Relaxed surfaces of Sr3IrO6 (P21/c)

Miller indices refer to the conventional cell with roughly a = 5.8 Å, b = 6.1 Å, c = 10.1 Å, beta = 124.6°. A slab's termination, or an adsorbate's site, needn't be the most stable one. Unless it was free, the lattice is the bulk crystal's, which may come from another functional.

A (11-1) slab (6 Ir, 36 O and 18 Sr atoms), relaxed in r2SCAN+rVV10 with the first 20 atoms held:
60
Lattice="8.3052 0 0 0.0355 8.3665 0 0 0 26.7264" pbc="T T F"
Sr 2.147 1.839 11.88
O 7.863 3.359 11.895
O 3.855 8.343 11.946
Sr 2.13 6.144 12.006
Sr 6.317 5.549 12.334
O 4.592 3.35 12.394
O 0.584 8.334 12.445
Sr 6.265 1.488 12.46
O 6.568 7.633 13.673
O 3.728 5.502 13.853
O 0.457 6.001 13.865
O 2.398 3.092 14.016
Sr 0.071 3.669 14.26
Ir 4.224 3.669 14.26
Ir 0.089 7.852 14.26
Sr 4.241 7.852 14.26
O 6.049 4.246 14.504
O 7.99 1.337 14.655
O 4.719 1.837 14.666
O 1.914 8.072 14.847
O 3.624 4.142 7.755
O 7.728 7.795 7.799
Sr 2.088 2.376 7.985
Sr 2.231 5.999 7.963
Sr 6.201 1.269 8.186
O 0.471 4.272 8.209
O 4.512 7.688 8.192
Sr 6.364 5.895 8.301
O 6.539 3.51 9.428
O 3.672 1.47 9.652
O 0.449 1.972 9.718
O 2.374 7.43 9.882
Ir 0.019 3.817 10.048
Sr 4.262 3.823 10.038
Sr 0.07 8.016 10.068
Ir 4.204 8.004 10.072
O 5.992 0.22 10.335
O 7.922 5.667 10.422
O 4.715 6.177 10.461
O 1.878 4.091 10.556
Sr 2.184 5.898 16.09
O 7.946 7.376 16.116
O 3.868 3.987 16.169
Sr 2.173 1.707 16.269
O 4.68 7.348 16.438
O 0.681 3.937 16.504
Sr 6.35 1.261 16.565
Sr 6.302 5.515 16.66
O 4.043 1.248 17.913
O 0.218 1.655 17.921
O 6.513 3.365 17.912
O 2.414 7.553 17.988
Ir 0.111 3.545 18.223
Ir 4.288 7.73 18.199
Sr 4.171 3.551 18.639
O 8.09 5.345 18.61
O 4.453 5.935 18.681
Sr 0.148 7.718 18.652
O 6.076 8.064 18.655
O 1.782 3.54 18.999

A (111) slab (8 Ir, 48 O and 24 Sr atoms), relaxed in r2SCAN+rVV10 with the first 32 atoms held:
80
Lattice="8.3666 0 0 -0.3777 11.7577 0 0 0 27.1922" pbc="T T F"
O 2.129 11.654 11.476
Sr 1.786 8.998 11.927
Sr 5.848 8.883 11.992
O 2.299 5.295 12.13
Sr -0.035 5.84 12.12
Ir 4.148 5.84 12.12
O 5.998 6.386 12.109
Sr -0.224 11.719 12.12
Ir 3.959 11.719 12.12
Sr 2.448 2.797 12.248
Sr 6.51 2.683 12.312
O 6.167 0.026 12.763
O 4.631 4.203 13.045
O 3.642 10.133 13.169
O 0.364 2.016 13.362
O 3.752 1.07 13.587
O 0.532 7.652 13.605
O 3.921 6.706 13.83
O 0.264 10.347 14.023
O 8.019 4.518 14.147
O 6.483 8.696 14.429
Sr 1.836 5.925 14.944
Sr 6.141 6.039 14.88
O 6.653 2.336 15.083
Ir 0.136 2.882 15.072
Sr 4.319 2.882 15.072
O 1.986 3.427 15.062
Ir -0.053 8.76 15.072
Sr 4.13 8.76 15.072
Sr 6.425 11.596 15.2
Sr 2.12 11.482 15.265
O 1.778 8.825 15.716
O 0.235 1.723 7.797
O 0.22 4.568 8.218
O 4.064 0.146 8.287
O 7.664 10.387 8.325
O 6.42 2.995 8.804
Sr 3.933 9.522 8.803
Sr 6.421 0.415 8.888
Sr 1.733 0.153 8.971
Sr 4.116 2.586 9.012
O 6.276 8.209 9.072
Ir -0.04 2.956 9.151
O 1.561 9.276 9.189
Ir 8.046 8.854 9.296
Sr 6.505 5.586 9.399
Sr 2.012 5.483 9.641
O 1.874 2.934 9.681
O 0.181 7.13 10.018
O 8.063 1.399 10.354
O 4.322 4.902 10.358
O 7.954 4.081 10.734
O 4.648 10.604 10.698
O 7.925 9.608 10.982
O 4.626 1.565 11.094
O 3.657 7.441 11.144
O 0.628 1.281 16.049
O 8.025 7.157 16.098
O 4.348 10.871 16.211
O 4.697 4.641 16.459
O 7.625 9.876 16.494
O -0.037 3.82 16.834
O 4.587 7.323 16.838
O 4.103 1.591 17.175
O 2.41 5.788 17.511
Sr 2.273 3.239 17.552
Sr 6.146 3.136 17.793
Ir 4.227 11.626 17.896
Ir 4.324 5.766 18.041
O 2.346 11.203 18.004
O 6.375 0.513 18.12
Sr 0.168 6.136 18.18
Sr 2.552 8.569 18.221
Sr 6.229 8.307 18.304
O 6.231 5.727 18.388
Sr -0.026 10.957 18.389
O 0.22 8.576 18.906
O 4.609 10.092 18.867
O 4.064 4.154 18.974
O 4.049 6.999 19.396

A (001) slab (4 Ir, 24 O and 12 Sr atoms), relaxed in r2SCAN+rVV10 with the first 18 atoms held:
40
Lattice="5.7937 0 0 0 6.036 0 0 0 30.6893" pbc="T T F"
Sr 0.151 2.69 12.089
Sr 2.873 5.708 12.124
O 5.283 0.248 12.361
O 1.049 4.432 13.682
O 1.641 1.062 13.805
Ir 0.076 0 14.183
Sr 2.973 3.018 14.183
O 4.305 4.974 14.561
O 4.897 1.604 14.684
O 0.663 5.788 16.005
Sr 3.073 0.328 16.242
Sr 0.001 3.346 16.277
O 2.412 2.77 16.514
O 3.971 4.622 17.834
O 4.563 1.956 17.958
Sr 0.102 0 18.336
Ir 2.999 3.018 18.336
O 1.434 4.08 18.713
O 0.617 5.725 7.743
Sr 2.822 0.317 8.12
O 2.545 2.788 8.142
Sr 0.188 3.433 8.131
O 3.906 4.677 9.591
O 4.62 2.051 9.696
Sr 0.03 0.028 10.011
Ir 2.999 3.026 9.998
O 1.367 4.026 10.342
O 2.051 1.36 10.415
O 3.494 3.242 11.856
O 2.018 1.415 18.805
O 3.53 3.223 20.209
Sr 0.205 2.772 20.441
Sr 2.879 5.681 20.433
O 5.245 0.32 20.535
O 1.592 1.132 21.973
O 1.212 4.529 21.979
Ir 0.046 0.009 22.258
Sr 3.025 2.931 22.682
O 4.436 4.896 22.661
O 4.961 1.507 22.921

A (100) slab (6 Ir, 36 O and 18 Sr atoms), relaxed in r2SCAN+rVV10 with the first 22 atoms held:
60
Lattice="6.036 0 0 0 10.0972 0 0 0 29.6961" pbc="T T F"
Sr 3.018 1.753 12.465
Sr 0 6.802 12.465
O 2.77 3.989 13.329
O 0.248 9.038 13.329
Sr 0.328 3.39 13.719
Sr 2.69 8.438 13.719
O 4.974 1.306 13.776
O 4.08 6.355 13.776
O 1.604 1.071 14.333
O 1.414 6.12 14.333
Ir 0 0.106 14.848
Ir 3.018 5.154 14.848
O 4.622 4.189 15.363
O 4.432 9.238 15.363
O 1.956 3.954 15.92
O 1.062 9.003 15.92
Sr 3.346 1.871 15.977
Sr 5.708 6.919 15.977
O 5.788 1.271 16.367
O 3.266 6.319 16.367
Sr 0 3.507 17.231
Sr 3.018 8.555 17.231
Sr 0.275 9.742 8.13
O 2.12 7.966 8.412
O 0.279 1.935 8.699
O 4.923 4.338 8.908
Sr 2.852 1.975 9.088
O 4.167 9.83 9.07
Sr 0.482 6.259 9.16
O 1.673 4.177 9.415
Ir 0.026 3.328 10.009
Ir 3.014 8.577 10.02
O 1.643 9.953 9.993
O 4.52 7.348 10.148
O 4.462 2.493 10.778
Sr 3.373 5.125 11.047
O 1.926 7.273 11.014
O 1.079 2.371 11.316
Sr 5.747 0.313 11.382
O 5.881 4.746 11.361
O 3.545 9.402 11.693
O 0.527 5.954 18.002
O 2.863 0.515 18.334
Sr 2.729 4.947 18.314
O 4.097 2.889 18.38
Sr 0.355 0.134 18.649
O 4.943 8.083 18.681
O 1.445 2.767 18.918
O 1.502 8.009 19.546
Ir 3.044 1.932 19.686
O 4.662 5.403 19.703
Ir 6.032 6.78 19.675
O 4.691 1.082 20.28
Sr 3.5 9.097 20.537
Sr 5.87 3.284 20.608
O 1.15 5.527 20.626
O 1.905 0.922 20.787
O 3.298 3.324 20.997
O 5.138 7.39 21.283
Sr 3.294 5.614 21.566

A (100) slab (10 Ir, 60 O and 30 Sr atoms), relaxed in r2SCAN+rVV10 with the first 22 atoms held:
100
Lattice="6.036 0 0 0 10.0972 0 0 0 39.2268" pbc="T T F"
Sr 0 3.507 17.231
Sr 3.018 8.555 17.231
O 2.77 0.694 18.095
O 0.248 5.743 18.095
Sr 0.328 0.094 18.484
O 4.08 3.06 18.541
Sr 2.69 5.143 18.484
O 4.974 8.108 18.541
O 1.414 2.825 19.098
O 1.604 7.873 19.098
Ir 3.018 1.859 19.613
Ir 0 6.908 19.613
O 4.622 0.894 20.128
O 4.432 5.942 20.128
O 1.956 0.659 20.685
Sr 5.708 3.624 20.743
O 1.062 5.707 20.685
Sr 3.346 8.673 20.743
O 3.266 3.024 21.132
O 5.788 8.073 21.132
Sr 0 0.212 21.996
Sr 3.018 5.26 21.996
O 2.069 8.076 8.476
Sr 0.073 9.536 8.582
O 4.887 4.133 8.814
Sr 3.059 2.232 8.949
O 0.251 1.77 8.998
Sr 0.535 6.15 9.058
O 3.877 10.082 9.345
O 1.619 4.094 9.427
O 4.703 7.596 9.757
Ir 5.999 3.315 10.099
Ir 2.992 8.527 10.108
O 1.489 9.644 10.548
O 4.346 2.574 10.948
O 2.067 7.021 10.933
O 5.79 4.895 11.242
Sr 3.193 4.871 11.353
O 1.013 2.511 11.506
Sr 5.606 0.496 11.562
O 3.753 8.999 11.861
Sr 5.785 7.182 12.139
Sr 2.761 1.288 12.501
O 0.435 9.148 13.368
O 2.811 3.683 13.498
Sr 0.164 3.62 13.593
O 4.101 6.119 13.558
O 4.864 1.308 13.849
Sr 2.644 8.13 13.878
O 1.351 5.952 14.092
O 1.451 1.247 14.506
Ir 2.988 5.078 14.787
Ir 5.99 0.123 14.917
O 4.456 9.101 15.279
O 4.612 4.271 15.47
Sr 5.728 6.848 15.904
Sr 3.303 1.964 15.966
O 1.955 4.072 16.033
O 1.033 9.007 15.969
O 3.172 6.463 16.124
O 5.623 1.205 16.459
O 2.608 7.561 22.769
O 0.155 2.304 23.103
O 4.973 4.696 23.195
Sr 2.71 1.919 23.324
Sr 0.286 6.804 23.262
O 4.05 9.859 23.257
O 1.594 4.496 23.757
O 1.436 9.762 23.947
Ir 2.973 8.645 24.31
Ir 6.007 3.689 24.44
O 4.473 7.525 24.723
O 4.37 2.816 25.136
Sr 5.662 0.637 25.349
O 1.849 7.459 25.378
Sr 3.184 5.148 25.634
O 1.083 2.649 25.67
O 5.83 5.085 25.729
O 3.45 9.72 25.858
Sr 5.782 7.479 26.727
Sr 2.768 1.587 27.09
O 0.736 9.866 27.367
O 4.033 6.257 27.722
Sr 2.59 8.273 27.664
Sr 0.176 3.898 27.874
O 2.774 3.875 27.985
O 5.087 1.748 28.295
O 1.331 6.195 28.28
O 4.508 9.222 28.679
Ir 6.011 0.241 29.12
Ir 2.983 5.453 29.129
O 1.687 1.172 29.47
O 4.639 4.675 29.801
O 0.859 8.783 29.883
Sr 3.555 2.618 30.17
O 3.271 6.999 30.229
Sr 0.044 6.535 30.28
O 1.871 4.635 30.414
Sr 3.092 9.33 30.644
O 5.089 0.693 30.751

A (11-3) slab (8 Ir, 48 O and 24 Sr atoms), relaxed in r2SCAN+rVV10 with the first 32 atoms held:
80
Lattice="8.3666 0 0 0.3073 11.8098 0 0 0 26.938" pbc="T T F"
O 2.021 2.958 11.454
Sr 2.164 5.73 11.783
Sr 6.226 5.795 11.897
O 2.155 9.52 11.93
Ir 0.171 2.972 11.999
Sr 4.355 2.972 11.999
Ir 0.325 8.877 11.999
Sr 4.508 8.877 11.999
Sr 2.483 0.148 12.102
O 6.861 8.234 12.068
Sr 6.545 0.213 12.216
O 6.688 2.986 12.544
O 0.399 1.267 12.876
O 0.91 7.416 13.118
O 4.043 5.007 13.308
O 4.997 10.789 13.359
O 0.655 3.908 13.63
O 8.374 9.936 13.579
O 3.787 1.499 13.82
O 4.298 7.647 14.062
O 6.375 5.929 14.394
Sr 6.518 8.702 14.722
Sr 2.214 8.767 14.836
Sr 0.189 0.038 14.939
Ir 4.372 0.038 14.939
O 6.203 0.681 14.87
Sr 0.343 5.943 14.939
Ir 4.526 5.943 14.939
Sr 6.838 3.12 15.041
O 2.849 11.205 15.008
Sr 2.533 3.185 15.155
O 2.676 5.957 15.484
O 8.35 3.617 8.001
O 3.912 7.382 8.032
O 0.432 9.504 8.117
O 4.071 1.753 8.273
O 6.043 0.052 8.636
Sr 0.162 5.804 8.726
Sr 0.343 11.685 8.824
Sr 6.389 2.816 8.896
Sr 1.937 2.868 9.03
O 6.203 6.458 9.084
Ir 4.266 0.146 9.194
O 2.561 5.347 9.164
Ir 4.342 6.042 9.188
Sr 6.844 8.923 9.232
Sr 2.375 8.989 9.245
O 2.357 0.061 9.436
O 4.654 10.12 9.795
O 4.882 4.39 10.079
O 8.069 1.904 10.443
O 0.637 7.713 10.48
O 4.105 6.892 10.817
O 4.587 0.872 10.868
O 8.125 10.351 10.88
O 8.313 4.638 11.037
O 4.75 4.277 15.901
O 0.592 2.023 16.121
O 8.477 8.043 16.07
O 5.246 10.374 16.058
O 4.06 1.202 16.458
O 4.995 7.011 16.495
O 8.182 4.525 16.859
O 0.35 10.604 17.143
O 2.34 8.854 17.502
Ir 0.355 2.873 17.75
Ir 0.431 8.769 17.744
Sr 2.63 11.735 17.693
Sr 6.527 11.802 17.706
O 2.136 3.568 17.774
O 6.861 2.457 17.854
Sr 2.76 6.047 17.908
Sr 6.674 6.099 18.042
Sr 4.662 9.04 18.114
Sr 4.535 3.111 18.212
O 7.021 8.863 18.302
O 0.626 7.161 18.665
O 4.573 11.221 18.821
O 0.785 1.533 18.907
O 4.714 5.298 18.937

A (10-2) slab (6 Ir, 36 O and 18 Sr atoms), relaxed in r2SCAN+rVV10 with the first 22 atoms held:
60
Lattice="6.036 0 0 0 10.1554 0 0 0 29.6142" pbc="T T F"
Sr 0 3.334 12.438
Sr 3.018 8.412 12.438
O 4.08 4.41 13.31
O 4.974 9.488 13.31
Sr 3.346 1.593 13.541
Sr 5.708 6.671 13.541
O 1.414 4.852 13.723
O 1.604 9.929 13.723
O 5.788 1.751 14.238
O 3.266 6.829 14.238
Ir 3.018 5.002 14.807
Ir 0 10.079 14.807
O 2.77 3.174 15.376
O 0.248 8.252 15.376
O 4.432 0.074 15.891
O 4.622 5.151 15.891
Sr 0.328 3.332 16.073
Sr 2.69 8.41 16.073
O 1.062 0.515 16.304
O 1.956 5.593 16.304
Sr 3.018 1.591 17.176
Sr 0 6.669 17.176
Sr 0.009 0.134 7.808
O 4.013 1.007 8.422
O 5.032 6.073 8.608
O 1.251 1.548 9.026
Sr 5.567 3.542 9.012
O 1.678 6.463 9.149
Sr 3.407 8.101 9.098
O 5.876 8.59 9.288
O 3.19 3.453 9.392
Ir 2.986 1.668 9.958
Ir 0.046 6.746 10.016
O 2.783 9.985 10.572
O 0.179 4.98 10.8
O 4.651 1.871 10.981
O 4.394 7.024 11.057
Sr 2.712 5.054 11.212
Sr 0.336 10.128 11.323
O 1.993 2.257 11.517
O 1.008 7.477 11.545
O 5.011 2.669 18.097
O 4.026 7.604 18.069
Sr 3.354 4.953 18.291
Sr 5.73 10.027 18.402
O 1.633 3.054 18.633
O 1.376 8.057 18.557
O 3.197 10.101 18.815
O 5.801 5.096 19.043
Ir 3.064 8.335 19.598
Ir 6.004 3.257 19.657
O 0.172 1.473 20.222
O 2.858 6.491 20.326
Sr 0.389 6.98 20.516
O 4.696 8.618 20.465
Sr 2.549 1.384 20.602
O 4.269 3.378 20.588
O 2.014 9.008 21.007
O 0.996 3.917 21.192
Sr 3.027 4.792 21.806

A (10-1) slab (4 Ir, 24 O and 12 Sr atoms), relaxed in r2SCAN+rVV10:
40
Lattice="6.036 0 0 0 8.3052 0 0 0 26.7504" pbc="T T F"
O 2.424 8.153 7.943
O 1.76 4.324 8.55
Sr 0.21 8.183 8.627
O 0.174 2.249 8.859
Sr 2.821 1.871 9.021
Sr 3.254 6.28 9.036
Ir 0.098 4.058 9.339
O 5.809 5.955 9.419
O 4.283 3.816 9.761
O 4.218 0.237 10.419
O 1.457 0.395 10.769
O 0.651 3.908 11.101
O 2.755 6.425 11.421
Sr 3.007 4.126 11.821
Sr 5.736 1.745 11.907
Ir 2.98 8.279 11.889
Sr 0.21 6.259 12.059
O 3.189 1.828 12.39
O 4.526 7.852 13.008
O 4.768 4.538 13.394
O 1.75 7.97 13.358
O 1.508 4.657 13.744
O 0.172 2.375 14.361
Sr 3.228 6.25 14.693
Sr 2.718 2.458 14.844
Sr 6.025 0.078 14.93
Ir 5.998 4.229 14.863
O 5.773 6.083 15.331
O 3.669 0.295 15.651
O 4.476 3.807 15.983
O 1.201 3.966 16.333
O 1.265 0.388 16.991
O 2.792 6.555 17.331
Ir 3.116 0.147 17.413
Sr 5.84 2.334 17.732
Sr 0.236 6.23 17.716
O 3.191 1.955 17.896
Sr 3.228 4.326 18.124
O 4.778 8.185 18.201
O 5.442 4.357 18.809

A (11-2) slab (6 Ir, 36 O and 18 Sr atoms, net moment 2 μB), relaxed in r2SCAN+rVV10 with the first 26 atoms held:
60
Lattice="8.3666 0 0 -4.0472 9.3141 0 0 0 27.202" pbc="T T F"
O 4.667 0.373 11.427
Sr 0.154 5.603 11.448
Ir 4.337 5.603 11.448
O -0.312 1.519 11.468
O -2.199 6.235 11.585
O 4.922 3.865 12.048
Sr -1.564 8.494 12.517
Sr 2.498 8.52 12.646
O 2.021 2.051 12.789
O -0.056 3.786 13.017
Ir 0.171 1.892 13.311
Sr 4.355 1.892 13.311
O 4.02 6.11 13.281
O 0.642 6.988 13.341
O -3.648 9.312 13.606
O 6.688 1.733 13.833
Sr 2.164 4.578 13.976
Sr 6.226 4.604 14.105
O -0.26 9.234 14.574
O -1.506 6.863 15.037
O 0.655 2.266 15.154
O 4.043 3.411 15.195
Ir 0.325 7.495 15.175
Sr 4.508 7.495 15.175
O 2.155 8.127 15.312
O 0.91 5.757 15.775
O 4.516 7.432 8.026
Sr 2.681 6.319 8.834
O 5.987 0.429 9.05
Sr -1.914 6.528 8.962
O 3.79 1.884 9.308
Sr 4.305 9.249 9.373
O 0.456 7.506 9.524
Ir 4.245 0.105 9.649
O -0.204 4.126 9.597
O 4.658 4.999 9.661
O -1.681 9.048 9.971
Sr 6.148 2.897 10.12
Sr 1.729 2.792 10.454
O 3.731 7.354 10.85
O 2.499 4.983 11.31
Sr 6.596 1.088 16.23
Sr 2.51 1.054 16.343
O 6.33 3.83 16.647
O -3.666 9.157 16.826
Ir 4.439 3.828 16.956
O 4.452 5.723 16.961
O 0.067 8.185 16.958
O 4.58 1.995 17.486
O 2.681 3.84 17.558
Sr 0.259 3.871 17.568
Sr 2.164 6.705 17.823
Sr -1.734 6.819 17.929
O 2.545 9.103 18.426
Ir -3.852 9.297 18.647
O 0.173 5.842 18.739
O -1.876 9.308 18.679
Sr 4.432 0.229 19.1
O 0.034 1.691 19.102
O 4.518 7.694 19.426

A (010) slab (4 Ir, 24 O and 12 Sr atoms), relaxed in r2SCAN+rVV10:
40
Lattice="5.7937 0 0 -0.0508 8.305 0 0 0 27.2827" pbc="T T F"
O 5.226 4.124 8.135
O 4.548 0.17 8.434
Sr 2.944 4.127 8.681
O 2.498 1.82 8.983
Sr 5.598 6.156 9.204
Ir 2.965 0.051 9.379
Sr -0.009 2.216 9.365
O 3.094 6.436 9.361
O 1.12 8.087 9.995
O 1.121 4.504 10.59
O 4.216 3.81 10.963
O 3.601 0.222 11.111
O 0.493 2.29 11.942
Sr 2.78 6.054 11.887
Sr 0.039 0.015 12.108
Ir 5.767 4.124 12.09
O 5.268 5.997 12.194
Sr 2.933 2.194 12.511
O 1.48 4.473 13.277
O 1.764 7.859 13.627
O 4.686 3.706 13.659
O 4.403 0.32 14.009
Sr 0.01 6.347 14.775
O 2.397 1.845 15.092
Sr 2.91 4.168 15.178
Ir 2.845 8.277 15.196
O 3.365 6.442 15.344
Sr 5.702 1.901 15.398
O 0.679 4.375 16.175
O 1.294 7.962 16.323
O 4.044 0.351 16.695
O 4.043 3.935 17.291
O 0.223 2.283 17.925
Ir 0.043 4.203 17.907
Sr 2.863 6.369 17.921
Sr 2.727 2.004 18.081
O 5.369 5.973 18.304
Sr 0.022 8.28 18.604
O 1.626 4.322 18.852
O 2.304 8.276 19.151

A (11-4) slab (10 Ir, 60 O and 30 Sr atoms), relaxed in r2SCAN+rVV10 with the first 40 atoms held:
100
Lattice="8.3666 0 0 -3.7047 15.0708 0 0 0 28.0332" pbc="T T F"
O 6.167 6.409 11.848
O -0.005 13.835 11.776
O 3.956 1.5 12
Sr 0.154 5.791 12.041
Ir 4.337 5.791 12.041
O 4.718 10.083 12.082
O 2.506 5.174 12.234
O 4.974 12.819 12.307
Sr 6.176 2.663 12.443
Sr 1.871 2.749 12.542
O 2.328 14.951 12.661
O 0.642 7.932 13.002
O -0.26 10.493 12.963
Sr 0 0 13.193
Ir 4.183 0 13.193
O 4.922 4.577 13.423
O 4.02 7.139 13.384
O 2.334 0.12 13.725
Sr 2.791 12.321 13.845
Sr -1.514 12.408 13.943
O -0.312 2.252 14.08
O 2.155 9.897 14.152
O -0.056 4.988 14.304
Ir 0.325 9.279 14.345
Sr 4.508 9.279 14.345
O 0.706 13.57 14.386
O -1.506 8.662 14.538
O 4.667 1.236 14.61
Sr 2.164 6.151 14.746
Sr 6.226 6.237 14.845
O 2.021 3.368 14.964
O 4.997 11.42 15.306
O 4.095 13.981 15.266
Ir 0.171 3.488 15.496
Sr 4.355 3.488 15.496
O 0.91 8.065 15.726
O 0.008 10.627 15.687
O 6.688 3.608 16.028
Sr 2.483 0.738 16.148
Sr 6.545 0.825 16.247
O 4.443 5.771 8.043
O -0.111 2.472 8.144
Sr 4.432 8.082 8.427
O 2.059 7.739 8.918
O 0.226 5.852 8.978
Ir 0.269 7.687 9.232
Sr 6.259 5.244 9.317
O -1.596 7.765 9.283
Sr 2.604 5.209 9.353
O 0.305 14.423 9.433
O 3.986 10.19 9.612
O 4.336 12.95 9.579
Sr 4.088 1.942 9.664
Ir -0.032 2.284 9.857
O 6.415 1.788 10.043
O 1.887 2.764 9.976
O 0.371 9.37 10.016
Sr -1.954 13.937 10.232
Sr 2.581 14.324 10.36
O -1.981 11.43 10.455
O 3.873 7.012 10.673
Sr 0.369 11.623 10.736
O 0.323 0.756 10.833
O 4.589 4.303 10.783
Ir 4.505 11.513 10.811
O -0.35 3.655 11.035
O 2.635 11.762 11.384
Sr 2.539 8.947 11.543
Sr -1.643 8.894 11.603
O 4.075 5.736 16.237
O -1.833 13.388 16.525
Sr 0.518 12.689 16.601
O 0.403 2.016 16.745
Ir 4.673 12.779 16.686
O 0.661 4.809 16.797
O 4.316 8.485 16.804
O 2.853 12.179 16.891
Sr -1.813 9.751 17.107
Sr 2.044 9.711 17.196
O 6.296 6.757 17.406
O 0.898 14.957 17.422
O 3.801 2.474 17.671
Ir 4.401 6.802 17.719
Sr 0.241 7.009 17.994
O 4.366 14.218 18.02
O 5.198 11.642 18.129
O 2.626 7.01 18.264
O 0.068 9.19 18.339
Sr 6.697 4.2 18.39
Sr 2.349 4.3 18.522
O 6.17 1.755 18.688
Ir 4.404 1.042 18.856
O 0.434 12.337 18.895
O 4.606 5.432 18.983
O 2.547 0.64 19.124
Sr 0.227 1.455 19.13
Sr -1.599 13.246 19.145
Sr 2.475 13.165 19.249
O 0.337 3.737 19.512
O 4.927 0.019 20.277

A (11-3) slab (8 Ir, 48 O and 24 Sr atoms), relaxed in r2SCAN+rVV10 with the first 32 atoms held:
80
Lattice="8.3666 0 0 0.3073 11.8098 0 0 0 27.4797" pbc="T T F"
O 6.375 5.929 11.725
Sr 6.518 8.702 12.054
O 6.203 0.681 12.201
Sr 2.214 8.767 12.167
Sr 0.189 0.038 12.27
Ir 4.372 0.038 12.27
Sr 0.343 5.943 12.27
Ir 4.526 5.943 12.27
O 2.849 11.205 12.339
Sr 6.838 3.12 12.373
Sr 2.533 3.185 12.487
O 2.676 5.957 12.815
O 4.753 4.239 13.147
O 5.264 10.388 13.389
O 0.677 1.95 13.63
O 8.397 7.979 13.579
O 4.055 1.098 13.85
O 5.009 6.879 13.901
O 8.142 4.47 14.091
O 0.286 10.619 14.332
O 2.363 8.901 14.664
Sr 2.506 11.673 14.993
O 2.191 3.653 15.141
Sr 6.568 11.739 15.107
Ir 0.36 3.01 15.21
Sr 4.543 3.01 15.21
Ir 0.514 8.915 15.21
Sr 4.697 8.915 15.21
O 6.896 2.367 15.278
Sr 2.826 6.091 15.312
Sr 6.888 6.156 15.426
O 7.031 8.929 15.755
O 7.89 1.8 8.019
O 0.925 7.727 7.981
O 0.163 4.555 8.227
O 8.607 10.484 8.319
O 2.095 2.674 8.861
Ir 0.217 2.966 9.247
Sr 1.974 5.759 9.257
O 6.845 8.41 9.264
Ir 0.408 8.915 9.291
Sr 4.525 8.894 9.326
Sr 4.398 3.032 9.431
Sr 6.953 5.902 9.39
Sr 2.096 0.108 9.604
Sr 6.802 0.075 9.582
O 2.287 9.41 9.659
O 6.704 3.307 9.858
O 0.302 1.437 10.493
O 0.633 7.355 10.52
O 4.046 5.062 10.552
O 4.981 10.838 10.588
O 0.774 4.145 10.808
O 8.324 10.019 10.913
O 3.793 1.495 11.107
O 4.312 7.648 11.34
O 0.727 7.211 16.14
O 0.939 1.553 16.373
O 5.082 4.839 16.567
O 4.266 10.714 16.671
O 8.425 4.02 16.892
O 0.994 9.796 16.927
O 4.43 1.611 16.987
O 4.407 7.503 16.96
O 6.702 11.551 17.621
O 2.753 5.449 17.821
Sr 2.636 2.941 17.875
Sr 6.297 2.973 17.898
Sr 0.334 0.016 18.049
Sr 6.454 8.956 18.09
Ir 4.515 0.082 18.233
Ir 4.632 5.944 18.188
Sr 0.515 5.964 18.154
O 6.561 6.448 18.216
Sr 3.066 9.099 18.222
O 2.637 0.374 18.619
O 4.8 4.374 19.161
O 4.876 10.303 19.253
O 5.209 1.248 19.461
O 4.115 7.131 19.499

A (21-2) slab (8 Ir, 48 O and 24 Sr atoms), relaxed in r2SCAN+rVV10 with the first 29 atoms held:
80
Lattice="8.3052 0 0 0.0355 13.3902 0 0 0 25.9053" pbc="T T F"
O 7.828 2.951 10.991
O 6.014 8.421 11.135
O 0.421 10.287 11.076
O 6.533 11.897 11.403
O 4.556 2.786 11.463
Sr 2.095 5.561 11.966
Ir 0.053 11.923 12.029
Sr 4.206 11.923 12.029
Sr 6.281 4.894 12.092
O 3.82 7.669 12.595
O 1.879 11.948 12.655
O 2.362 2.034 12.923
O 7.955 0.168 12.982
O 4.683 0.639 13.149
O 0.548 7.504 13.067
Sr 2.147 9.459 13.114
Sr 0.035 2.507 13.335
Ir 4.188 2.507 13.335
O 3.693 4.375 13.521
Sr 6.265 8.944 13.556
O 7.863 10.899 13.603
O 6.014 2.979 13.746
O 0.421 4.846 13.688
O 6.533 6.455 14.015
O 4.592 10.735 14.074
Sr 2.095 0.119 14.578
Ir 0.053 6.481 14.641
Sr 4.206 6.481 14.641
Sr 6.317 12.843 14.703
O 2.257 12.963 7.803
Sr 8.252 0.297 7.957
O 0.479 5.268 8.022
Sr 1.806 7.232 8.091
O 4.267 11.301 8.112
Ir 4.08 13.161 8.35
O 3.895 1.639 8.439
O 0.399 2.428 8.55
O 8.146 8.485 8.475
O 5.99 13.257 8.528
Sr 6.541 6.59 8.634
O 4.506 8.124 8.819
O 6.505 4.138 8.912
Sr 4.187 3.853 9.313
Ir 0.04 4.061 9.426
Sr 6.105 10.267 9.404
Sr 2.078 10.952 9.414
O 1.893 4.051 10.055
O 3.585 13.052 10.127
O 0.472 12.918 10.347
O 2.327 7.538 10.361
Sr 1.967 1.582 10.5
O 8.014 5.669 10.532
O 4.634 6.045 10.509
Ir 4.182 7.924 10.709
Sr 0.025 8.015 10.841
Sr 6.267 1.004 10.9
O 3.733 9.824 10.874
O 1.901 6.487 15.231
O 3.803 2.207 15.264
O 2.359 10.02 15.486
O 0.427 2.385 15.615
O 8.068 8.162 15.672
O 4.638 8.517 15.744
Sr 2.23 4.092 15.782
Ir 4.245 10.478 15.978
Sr 0.115 10.642 15.986
O 3.851 12.362 16.023
Sr 6.219 3.647 16.139
O 0.232 13.021 16.093
O 7.882 5.525 16.23
O 6.073 10.779 16.314
O 6.385 1.111 16.68
O 4.609 5.425 16.74
Sr 2.424 8.12 16.882
Sr 6.237 7.184 17.035
Ir 8.286 1.319 17.063
Sr 4.098 0.812 17.346
O 1.76 1.232 17.629
O 3.764 10.037 17.725
O 7.801 2.696 18.162
